Relaxed structures: R-3m RbTmS2(10-14) on P4mm BaTiO3(210)

1 cell of RbTmS2(10-14) on 1 of BaTiO3(210), with [1-210] along [001]; the film is strained by +1.4% and +0.1% in the plane and +0.0% along its normal. The learned potential PET-MAD placed the film on the substrate, for up to three pairs of terminations. DFT then relaxed up to 6 Å on each side of the interface, with the rest of the substrate held and the rest of the film rigid, and the same atoms of each slab alone.

The interface (11 Ba, 33 O, 7 Rb, 14 S, 11 Ti and 7 Tm atoms), relaxed in r2SCAN+rVV10:
83
Lattice="4.0379 0 0 0 8.891 0 0 0 53.76" pbc="T T F"
O 1.963 1.147 7.349
Ba 4.011 5.435 7.482
O 3.969 2.899 8.138
O 1.975 7.042 8.203
Ti 2.055 2.573 8.326
Ba 0.012 0.02 8.781
O 1.955 4.552 8.937
Ti 2.047 6.312 9.913
O 3.962 6.265 9.945
O 1.974 1.81 9.988
O 1.954 8.04 10.831
Ba 0.009 3.605 10.883
Ti 2.115 0.859 11.749
O 3.939 0.886 11.711
O 1.971 5.321 11.75
O 1.974 2.667 12.62
Ba 0.013 7.113 12.62
O 1.974 0 13.509
Ti 2.087 4.446 13.509
O 3.953 4.446 13.509
Ba 0.013 1.778 14.398
O 1.974 6.224 14.398
O 1.974 3.556 15.287
Ti 2.087 8.002 15.287
O 3.953 8.002 15.287
O 1.974 0.889 16.176
Ba 0.013 5.335 16.176
Ti 2.087 2.667 17.066
O 3.953 2.667 17.066
O 1.974 7.113 17.066
Ba 0.013 0 17.955
O 1.974 4.446 17.955
O 1.974 1.778 18.844
Ti 2.087 6.224 18.844
O 3.953 6.224 18.844
Ba 0.013 3.556 19.733
O 1.974 8.002 19.733
Ti 2.087 0.889 20.622
O 3.953 0.889 20.622
O 1.974 5.335 20.622
Ba 0.01 7.169 21.541
O 1.964 2.712 21.554
O 1.965 0.063 22.323
Ti 2.093 4.503 22.335
O 3.939 4.426 22.472
Ba 4.033 1.71 23.26
O 1.956 6.167 23.269
O 3.953 7.98 24.122
Ti 2.077 7.92 24.302
O 1.982 3.537 24.439
O 1.978 0.909 25.066
Ba 4.032 5.355 25.152
O 1.978 7.079 25.818
Ti 2.006 2.457 25.889
O 3.994 2.636 26.239
Rb 4.004 7.778 27.675
S 1.985 4.676 27.819
Tm 4.006 3.04 28.413
S 1.984 1.248 28.474
Rb 1.984 5.75 31.045
S 4.003 3.083 31.064
Tm 1.984 1.234 31.214
S 4.003 8.309 31.395
S 1.984 1.347 33.878
Rb 4.003 3.881 34.132
Tm 4.002 8.328 34.129
S 1.982 6.417 34.385
S 4.003 8.453 36.83
Rb 1.984 2.096 37.084
Tm 1.983 6.543 37.081
S 4 4.632 37.337
S 1.984 6.668 39.782
Rb 4.003 0.311 40.036
Tm 4.002 4.759 40.033
S 1.982 2.848 40.289
S 4.002 4.802 42.823
Tm 1.982 2.961 43.05
Rb 1.984 7.339 43.054
S 3.999 1.057 43.168
Tm 4.001 0.964 45.805
S 1.982 2.874 45.813
S 1.982 8.133 46.242
Rb 4.005 5.475 46.289

The strained slab of R-3m RbTmS2(10-14) alone (7 Rb, 14 S and 7 Tm atoms), relaxed in r2SCAN+rVV10:
28
Lattice="4.0379 0 0 0 8.891 0 0 0 32" pbc="T T F"
S 1.985 4.791 6.933
Rb 4.005 7.506 6.854
S 1.985 1.238 7.365
Tm 4.004 3.105 7.383
S 4.003 3.019 9.958
Tm 1.984 1.153 10.085
Rb 1.984 5.667 10.078
S 4.003 8.239 10.31
S 1.984 1.288 12.795
Rb 4.002 3.822 13.049
Tm 4.001 8.27 13.046
S 1.981 6.359 13.302
S 4.002 8.395 15.747
Rb 1.983 2.038 16.001
Tm 1.982 6.485 15.998
S 4 4.574 16.254
S 1.984 6.61 18.699
Tm 4.001 4.7 18.95
Rb 4.002 0.253 18.953
S 1.981 2.789 19.206
S 4.001 4.743 21.74
Tm 1.982 2.902 21.966
Rb 1.984 7.281 21.971
S 3.999 0.999 22.084
Tm 4 0.906 24.722
S 1.982 2.816 24.73
Rb 4.005 5.417 25.206
S 1.981 8.075 25.159

The interface (11 Ba, 33 O, 7 Rb, 14 S, 11 Ti and 7 Tm atoms), relaxed in r2SCAN+rVV10:
83
Lattice="4.0379 0 0 0 8.891 0 0 0 53.76" pbc="T T F"
O 3.878 2.6 7.083
Ti 2.057 2.871 7.515
O 1.995 7.292 7.526
Ba 4.03 8.812 8.164
O 1.975 4.438 8.262
O 1.952 1.781 8.916
Ti 2.083 6.333 8.971
O 3.945 6.262 9.197
Ba 0.004 3.646 10.104
O 1.95 8.058 10.074
O 3.93 0.906 10.867
Ti 2.094 0.82 11.005
O 1.968 5.273 11.018
O 1.96 2.625 11.79
Ba 0.011 7.054 11.786
O 1.974 0 12.718
Ti 2.087 4.446 12.718
O 3.953 4.446 12.718
Ba 0.013 1.778 13.607
O 1.974 6.224 13.607
O 1.974 3.556 14.496
Ti 2.087 8.002 14.496
O 3.953 8.002 14.496
O 1.974 0.889 15.385
Ba 0.013 5.335 15.385
Ti 2.087 2.667 16.274
O 3.953 2.667 16.274
O 1.974 7.113 16.274
Ba 0.013 0 17.163
O 1.974 4.446 17.163
O 1.974 1.778 18.052
Ti 2.087 6.224 18.052
O 3.953 6.224 18.052
Ba 0.013 3.556 18.942
O 1.974 8.002 18.942
Ti 2.087 0.889 19.831
O 3.953 0.889 19.831
O 1.974 5.335 19.831
O 1.972 2.69 20.731
Ba 0.012 7.128 20.74
O 1.972 0.043 21.588
Ti 2.122 4.476 21.583
O 3.933 4.451 21.619
Ba 0.014 1.73 22.433
O 1.955 6.212 22.502
O 1.959 3.594 23.402
Ti 2.055 7.86 23.424
O 3.955 7.985 23.395
O 1.939 0.822 24.444
Ba 0.01 5.314 24.816
Ti 2.091 2.663 24.945
O 3.943 2.502 25.049
O 1.975 7.178 25.123
Ba 4.004 8.822 25.918
O 1.929 3.945 26.242
S 3.972 5.961 28.159
Tm 1.948 4.113 28.337
S 3.967 2.148 28.638
Rb 1.958 8.428 28.837
S 1.949 4.091 31.156
Tm 3.968 2.311 31.411
Rb 3.97 6.648 31.472
S 1.949 0.449 31.727
S 3.969 2.413 34.141
Tm 1.949 0.504 34.392
Rb 1.95 4.947 34.395
S 3.966 7.484 34.648
S 1.95 0.629 37.093
Rb 3.969 3.163 37.347
Tm 3.968 7.61 37.344
S 1.948 5.699 37.6
S 3.969 7.735 40.045
Rb 1.95 1.378 40.299
Tm 1.949 5.825 40.296
S 3.966 3.914 40.552
S 1.949 5.868 43.086
Tm 3.967 4.027 43.312
Rb 3.969 8.406 43.317
S 1.946 2.124 43.431
Tm 1.948 2.031 46.068
S 3.967 3.941 46.076
S 3.967 0.309 46.505
Rb 1.952 6.542 46.551
